Relaxed structures from a DFT study of the hcp Ru(0001) / 4 atomic planes of fcc Ir(111) / hcp Ru(0001) junction

They can include metastable forms and reference structures, such as a clean host or a free molecule. Learned potentials proposed many of the starting structures, and made any amorphous part.

The stack (Ir16Ru40), relaxed in r2SCAN under constraints:
56
Lattice="5.4184 0 0 -2.7092 4.6924 0 0 0 42" pbc="T T F"
Ru 0 1.564 6.5
Ru 2.709 1.564 6.5
Ru -1.355 3.91 6.5
Ru 1.355 3.91 6.5
Ru 0 0 8.629
Ru 2.709 0 8.629
Ru -1.355 2.346 8.629
Ru 1.355 2.346 8.629
Ru 0.001 1.567 10.752
Ru 2.71 1.567 10.752
Ru -1.353 3.913 10.752
Ru 1.356 3.913 10.752
Ru 0.003 0.001 12.892
Ru 2.712 0.001 12.892
Ru -1.352 2.348 12.892
Ru 1.357 2.348 12.892
Ru 0.003 1.566 15.004
Ru 2.712 1.566 15.004
Ru -1.352 3.913 15.004
Ru 1.358 3.913 15.004
Ir 0.003 0.002 17.178
Ir 2.712 0.002 17.178
Ir -1.352 2.348 17.178
Ir 1.357 2.348 17.178
Ir 1.354 0.785 19.433
Ir 4.063 0.785 19.433
Ir 0 3.131 19.433
Ir 2.709 3.131 19.433
Ir 0.002 1.569 21.651
Ir 2.711 1.569 21.651
Ir -1.352 3.915 21.651
Ir 1.357 3.915 21.651
Ir 0 0.004 23.906
Ir 2.709 0.004 23.906
Ir -1.355 2.351 23.906
Ir 1.354 2.351 23.906
Ru 1.355 0.786 26.08
Ru 4.064 0.786 26.08
Ru 0.001 3.132 26.08
Ru 2.71 3.132 26.08
Ru 0 0.006 28.193
Ru 2.709 0.006 28.193
Ru -1.355 2.352 28.193
Ru 1.354 2.352 28.193
Ru 1.355 0.787 30.333
Ru 4.064 0.787 30.333
Ru 0 3.133 30.333
Ru 2.709 3.133 30.333
Ru 0.001 0.008 32.456
Ru 2.71 0.008 32.456
Ru -1.354 2.354 32.456
Ru 1.355 2.354 32.456
Ru 1.355 0.79 34.585
Ru 4.064 0.79 34.585
Ru 0.001 3.137 34.585
Ru 2.71 3.137 34.585

The stack (Ir16Ru40), relaxed in r2SCAN under constraints:
56
Lattice="5.4184 0 0 -2.7092 4.6924 0 0 0 42" pbc="T T F"
Ru 0 1.564 6.5
Ru 2.709 1.564 6.5
Ru -1.355 3.91 6.5
Ru 1.355 3.91 6.5
Ru 0 0 8.629
Ru 2.709 0 8.629
Ru -1.355 2.346 8.629
Ru 1.355 2.346 8.629
Ru 0.001 1.567 10.752
Ru 2.71 1.567 10.752
Ru -1.354 3.913 10.752
Ru 1.355 3.913 10.752
Ru 0.001 0.001 12.891
Ru 2.71 0.001 12.891
Ru -1.353 2.348 12.891
Ru 1.356 2.348 12.891
Ru 0 1.567 15.005
Ru 2.71 1.567 15.005
Ru -1.354 3.913 15.005
Ru 1.355 3.913 15.005
Ir 0 0.003 17.178
Ir 2.71 0.003 17.178
Ir -1.354 2.349 17.178
Ir 1.355 2.349 17.178
Ir 1.353 0.784 19.435
Ir 4.062 0.784 19.435
Ir -0.002 3.131 19.435
Ir 2.708 3.131 19.435
Ir 0 1.569 21.654
Ir 2.709 1.569 21.654
Ir -1.355 3.915 21.654
Ir 1.354 3.915 21.654
Ir -0.001 0.005 23.894
Ir 2.708 0.005 23.894
Ir -1.356 2.351 23.894
Ir 1.353 2.351 23.894
Ru -0.001 1.569 26.07
Ru 2.708 1.569 26.07
Ru -1.355 3.916 26.07
Ru 1.354 3.916 26.07
Ru -0.001 0.004 28.173
Ru 2.708 0.004 28.173
Ru -1.356 2.351 28.173
Ru 1.354 2.351 28.173
Ru 0 1.57 30.318
Ru 2.709 1.57 30.318
Ru -1.355 3.916 30.318
Ru 1.354 3.916 30.318
Ru -0.001 0.003 32.442
Ru 2.708 0.003 32.442
Ru -1.356 2.349 32.442
Ru 1.353 2.349 32.442
Ru -0.001 1.567 34.571
Ru 2.708 1.567 34.571
Ru -1.356 3.913 34.571
Ru 1.353 3.913 34.571

The stack (Ir16Ru40), relaxed in r2SCAN under constraints:
56
Lattice="5.4184 0 0 -2.7092 4.6924 0 0 0 42" pbc="T T F"
Ru 0 1.564 6.5
Ru 2.709 1.564 6.5
Ru -1.355 3.91 6.5
Ru 1.355 3.91 6.5
Ru 0 0 8.629
Ru 2.709 0 8.629
Ru -1.355 2.346 8.629
Ru 1.355 2.346 8.629
Ru 0.001 1.567 10.752
Ru 2.71 1.567 10.752
Ru -1.354 3.913 10.752
Ru 1.355 3.913 10.752
Ru 0 0.002 12.897
Ru 2.709 0.002 12.897
Ru -1.355 2.348 12.897
Ru 1.355 2.348 12.897
Ru 0 1.567 15
Ru 2.709 1.567 15
Ru -1.355 3.913 15
Ru 1.355 3.913 15
Ir -0.001 0.002 17.176
Ir 2.709 0.002 17.176
Ir -1.355 2.349 17.176
Ir 1.354 2.349 17.176
Ir 0 1.566 19.416
Ir 2.709 1.566 19.416
Ir -1.354 3.913 19.416
Ir 1.355 3.913 19.416
Ir 1.353 0.782 21.634
Ir 4.062 0.782 21.634
Ir -0.001 3.128 21.634
Ir 2.708 3.128 21.634
Ir 0.001 0 23.892
Ir 2.71 0 23.892
Ir -1.354 2.346 23.892
Ir 1.355 2.346 23.892
Ru 0 1.564 26.065
Ru 2.71 1.564 26.065
Ru -1.354 3.91 26.065
Ru 1.355 3.91 26.065
Ru -1.354 2.345 28.179
Ru 1.355 2.345 28.179
Ru -2.708 4.691 28.179
Ru 0.001 4.691 28.179
Ru 0 1.565 30.318
Ru 2.709 1.565 30.318
Ru -1.355 3.911 30.318
Ru 1.354 3.911 30.318
Ru 1.353 2.344 32.441
Ru 4.062 2.344 32.441
Ru -0.001 4.69 32.441
Ru 2.708 4.69 32.441
Ru -0.001 1.562 34.57
Ru 2.708 1.562 34.57
Ru -1.356 3.908 34.57
Ru 1.353 3.908 34.57

The stack (Ir16Ru40), relaxed in r2SCAN under constraints:
56
Lattice="5.4184 0 0 -2.7092 4.6924 0 0 0 42" pbc="T T F"
Ru 0 1.564 6.5
Ru 2.709 1.564 6.5
Ru -1.355 3.91 6.5
Ru 1.355 3.91 6.5
Ru 0 0 8.629
Ru 2.709 0 8.629
Ru -1.355 2.346 8.629
Ru 1.355 2.346 8.629
Ru 0.001 1.567 10.753
Ru 2.71 1.567 10.753
Ru -1.353 3.914 10.753
Ru 1.356 3.914 10.753
Ru 0.001 0.002 12.897
Ru 2.71 0.002 12.897
Ru -1.354 2.348 12.897
Ru 1.355 2.348 12.897
Ru 0.001 1.567 15.001
Ru 2.71 1.567 15.001
Ru -1.353 3.913 15.001
Ru 1.356 3.913 15.001
Ir 0 0.003 17.176
Ir 2.709 0.003 17.176
Ir -1.355 2.349 17.176
Ir 1.355 2.349 17.176
Ir 0.002 1.567 19.419
Ir 2.711 1.567 19.419
Ir -1.353 3.913 19.419
Ir 1.356 3.913 19.419
Ir 1.355 0.782 21.637
Ir 4.064 0.782 21.637
Ir 0 3.128 21.637
Ir 2.709 3.128 21.637
Ir 0.002 0 23.88
Ir 2.711 0 23.88
Ir -1.353 2.346 23.88
Ir 1.356 2.346 23.88
Ru 1.355 0.782 26.055
Ru 4.064 0.782 26.055
Ru 0.001 3.128 26.055
Ru 2.71 3.128 26.055
Ru 0.001 0.001 28.16
Ru 2.71 0.001 28.16
Ru -1.354 2.347 28.16
Ru 1.355 2.347 28.16
Ru 1.355 0.782 30.304
Ru 4.064 0.782 30.304
Ru 0.001 3.128 30.304
Ru 2.71 3.128 30.304
Ru 0.002 0.003 32.428
Ru 2.711 0.003 32.428
Ru -1.353 2.349 32.428
Ru 1.356 2.349 32.428
Ru 1.356 0.785 34.557
Ru 4.066 0.785 34.557
Ru 0.002 3.131 34.557
Ru 2.711 3.131 34.557

The stack (Ir16Ru40), relaxed in r2SCAN under constraints:
56
Lattice="5.4184 0 0 -2.7092 4.6924 0 0 0 42" pbc="T T F"
Ru 0 1.564 6.5
Ru 2.709 1.564 6.5
Ru -1.355 3.91 6.5
Ru 1.355 3.91 6.5
Ru 0 0 8.629
Ru 2.709 0 8.629
Ru -1.355 2.346 8.629
Ru 1.355 2.346 8.629
Ru 0.001 1.567 10.751
Ru 2.71 1.567 10.751
Ru -1.354 3.913 10.751
Ru 1.355 3.913 10.751
Ru 0.001 0.001 12.898
Ru 2.71 0.001 12.898
Ru -1.353 2.348 12.898
Ru 1.356 2.348 12.898
Ru 0 1.566 15.005
Ru 2.71 1.566 15.005
Ru -1.354 3.912 15.005
Ru 1.355 3.912 15.005
Ir -0.001 0.002 17.164
Ir 2.709 0.002 17.164
Ir -1.355 2.349 17.164
Ir 1.354 2.349 17.164
Ir -0.002 1.567 19.419
Ir 2.707 1.567 19.419
Ir -1.357 3.913 19.419
Ir 1.352 3.913 19.419
Ir -0.003 0.006 21.64
Ir 2.706 0.006 21.64
Ir -1.357 2.352 21.64
Ir 1.352 2.352 21.64
Ir 1.352 0.788 23.874
Ir 4.062 0.788 23.874
Ir -0.002 3.134 23.874
Ir 2.707 3.134 23.874
Ru -0.002 0.006 26.051
Ru 2.707 0.006 26.051
Ru -1.357 2.352 26.051
Ru 1.352 2.352 26.051
Ru 1.352 0.787 28.156
Ru 4.061 0.787 28.156
Ru -0.003 3.133 28.156
Ru 2.707 3.133 28.156
Ru -0.002 0.006 30.3
Ru 2.707 0.006 30.3
Ru -1.357 2.353 30.3
Ru 1.352 2.353 30.3
Ru 1.351 0.786 32.424
Ru 4.06 0.786 32.424
Ru -0.003 3.132 32.424
Ru 2.706 3.132 32.424
Ru 2.706 0.004 34.553
Ru 5.415 0.004 34.553
Ru 1.351 2.35 34.553
Ru 4.06 2.35 34.553

The stack (Ir16Ru40), relaxed in r2SCAN under constraints:
56
Lattice="5.4184 0 0 -2.7092 4.6924 0 0 0 42" pbc="T T F"
Ru 0 1.564 6.5
Ru 2.709 1.564 6.5
Ru -1.355 3.91 6.5
Ru 1.355 3.91 6.5
Ru 0 0 8.629
Ru 2.709 0 8.629
Ru -1.355 2.346 8.629
Ru 1.355 2.346 8.629
Ru 0.002 1.567 10.75
Ru 2.711 1.567 10.75
Ru -1.353 3.913 10.75
Ru 1.356 3.913 10.75
Ru 0.003 0.003 12.89
Ru 2.712 0.003 12.89
Ru -1.351 2.349 12.89
Ru 1.358 2.349 12.89
Ru 0.003 1.568 15.006
Ru 2.712 1.568 15.006
Ru -1.352 3.914 15.006
Ru 1.358 3.914 15.006
Ir 0.003 0.005 17.171
Ir 2.712 0.005 17.171
Ir -1.352 2.351 17.171
Ir 1.357 2.351 17.171
Ir 1.359 0.783 19.426
Ir 4.068 0.783 19.426
Ir 0.004 3.129 19.426
Ir 2.713 3.129 19.426
Ir -1.35 2.344 21.67
Ir 1.359 2.344 21.67
Ir -2.705 4.69 21.67
Ir 0.004 4.69 21.67
Ir 1.36 0.776 23.925
Ir 4.069 0.776 23.925
Ir 0.005 3.122 23.925
Ir 2.714 3.122 23.925
Ru 0.005 1.559 26.089
Ru 2.714 1.559 26.089
Ru -1.35 3.906 26.089
Ru 1.36 3.906 26.089
Ru 1.359 0.778 28.205
Ru 4.068 0.778 28.205
Ru 0.005 3.124 28.205
Ru 2.714 3.124 28.205
Ru 0.006 1.56 30.346
Ru 2.715 1.56 30.346
Ru -1.349 3.906 30.346
Ru 1.36 3.906 30.346
Ru 1.362 0.78 32.467
Ru 4.071 0.78 32.467
Ru 0.008 3.127 32.467
Ru 2.717 3.127 32.467
Ru 0.008 1.563 34.596
Ru 2.717 1.563 34.596
Ru -1.347 3.909 34.596
Ru 1.362 3.909 34.596

One of the parted halves (Ir16Ru20), relaxed in r2SCAN with the first 8 atoms held:
36
Lattice="5.4184 0 0 -2.7092 4.6924 0 0 0 42" pbc="T T F"
Ru 0 1.564 6.5
Ru 2.709 1.564 6.5
Ru -1.355 3.91 6.5
Ru 1.355 3.91 6.5
Ru 0 0 8.629
Ru 2.709 0 8.629
Ru -1.355 2.346 8.629
Ru 1.355 2.346 8.629
Ru 0.001 1.567 10.753
Ru 2.71 1.567 10.753
Ru -1.353 3.913 10.753
Ru 1.356 3.913 10.753
Ru 0.002 0.002 12.892
Ru 2.711 0.002 12.892
Ru -1.353 2.348 12.892
Ru 1.356 2.349 12.892
Ru 0.001 1.566 15.005
Ru 2.71 1.566 15.004
Ru -1.353 3.912 15.005
Ru 1.356 3.912 15.005
Ir 0 0.003 17.182
Ir 2.709 0.003 17.182
Ir -1.354 2.349 17.181
Ir 1.354 2.35 17.182
Ir 1.353 0.782 19.441
Ir 4.063 0.782 19.441
Ir -0.001 3.129 19.441
Ir 2.708 3.128 19.441
Ir 0 1.567 21.649
Ir 2.709 1.566 21.649
Ir -1.355 3.913 21.649
Ir 1.355 3.913 21.649
Ir -0.002 0.005 23.824
Ir 2.708 0.004 23.823
Ir -1.357 2.35 23.823
Ir 1.353 2.35 23.823

One of the parted halves (Ru20), relaxed in r2SCAN with the first 8 atoms held:
20
Lattice="5.4184 0 0 -2.7092 4.6924 0 0 0 42" pbc="T T F"
Ru 0.001 0.008 32.456
Ru 2.71 0.008 32.456
Ru -1.354 2.354 32.456
Ru 1.355 2.354 32.456
Ru 1.355 0.79 34.585
Ru 4.064 0.79 34.585
Ru 0.001 3.137 34.585
Ru 2.71 3.137 34.585
Ru 1.358 0.791 26.131
Ru 4.068 0.792 26.132
Ru 0.002 3.136 26.132
Ru 2.714 3.137 26.132
Ru 0.003 0.01 28.18
Ru 2.712 0.01 28.18
Ru -1.352 2.357 28.179
Ru 1.357 2.356 28.18
Ru 1.357 0.786 30.326
Ru 4.066 0.786 30.326
Ru 0.002 3.132 30.326
Ru 2.711 3.132 30.326
